Relaxed crystal structures

La9Sb5O5 (P4/n), relaxed in r2SCAN+rVV10:
{"group": "P4/n", "origin": 2, "cell": {"a": 10.423, "c": 9.357}, "sites": [["La", "2c", 0.25, 0.25, 0.169], ["La", "8g", 0.0225, 0.1695, 0.5019], ["La", "8g", 0.0467, 0.6466, 0.1561], ["Sb", "2c", 0.25, 0.25, 0.8085], ["Sb", "8g", 0.0526, 0.6524, 0.7977], ["O", "2c", 0.25, 0.25, 0.4268], ["O", "8g", 0.026, 0.6287, 0.4094]]}

Sc9As5O5 (P4/n), relaxed in r2SCAN+rVV10:
{"group": "P4/n", "origin": 2, "cell": {"a": 8.862, "c": 8.046}, "sites": [["Sc", "2c", 0.25, 0.25, 0.1633], ["Sc", "8g", 0.024, 0.1678, 0.4971], ["Sc", "8g", 0.0446, 0.6487, 0.149], ["As", "2c", 0.25, 0.25, 0.8317], ["As", "8g", 0.0534, 0.6548, 0.8074], ["O", "2c", 0.25, 0.25, 0.4355], ["O", "8g", 0.0263, 0.6325, 0.4095]]}

Sc9Sb5O5 (P4/n), relaxed in r2SCAN+rVV10:
{"group": "P4/n", "origin": 2, "cell": {"a": 9.228, "c": 8.331}, "sites": [["Sc", "2c", 0.25, 0.25, 0.1816], ["Sc", "8g", 0.0255, 0.166, 0.5012], ["Sc", "8g", 0.0435, 0.6454, 0.1662], ["Sb", "2c", 0.25, 0.25, 0.8304], ["Sb", "8g", 0.0555, 0.6552, 0.8092], ["O", "2c", 0.25, 0.25, 0.4406], ["O", "8g", 0.0255, 0.6319, 0.4189]]}

La9As5O5 (P4/n), relaxed in r2SCAN+rVV10:
{"group": "P4/n", "origin": 2, "cell": {"a": 10.118, "c": 9.093}, "sites": [["La", "2c", 0.25, 0.25, 0.1594], ["La", "8g", 0.0211, 0.1717, 0.4998], ["La", "8g", 0.047, 0.648, 0.1456], ["As", "2c", 0.25, 0.25, 0.8163], ["As", "8g", 0.0511, 0.6525, 0.7983], ["O", "2c", 0.25, 0.25, 0.4263], ["O", "8g", 0.0269, 0.6282, 0.4025]]}

La9Bi5O5 (P4/n), relaxed in r2SCAN+rVV10:
{"group": "P4/n", "origin": 2, "cell": {"a": 10.518, "c": 9.427}, "sites": [["La", "2c", 0.25, 0.25, 0.1724], ["La", "8g", 0.0227, 0.169, 0.5021], ["La", "8g", 0.0461, 0.646, 0.1591], ["Bi", "2c", 0.25, 0.25, 0.808], ["Bi", "8g", 0.0534, 0.6529, 0.7981], ["O", "2c", 0.25, 0.25, 0.4273], ["O", "8g", 0.0248, 0.6284, 0.411]]}
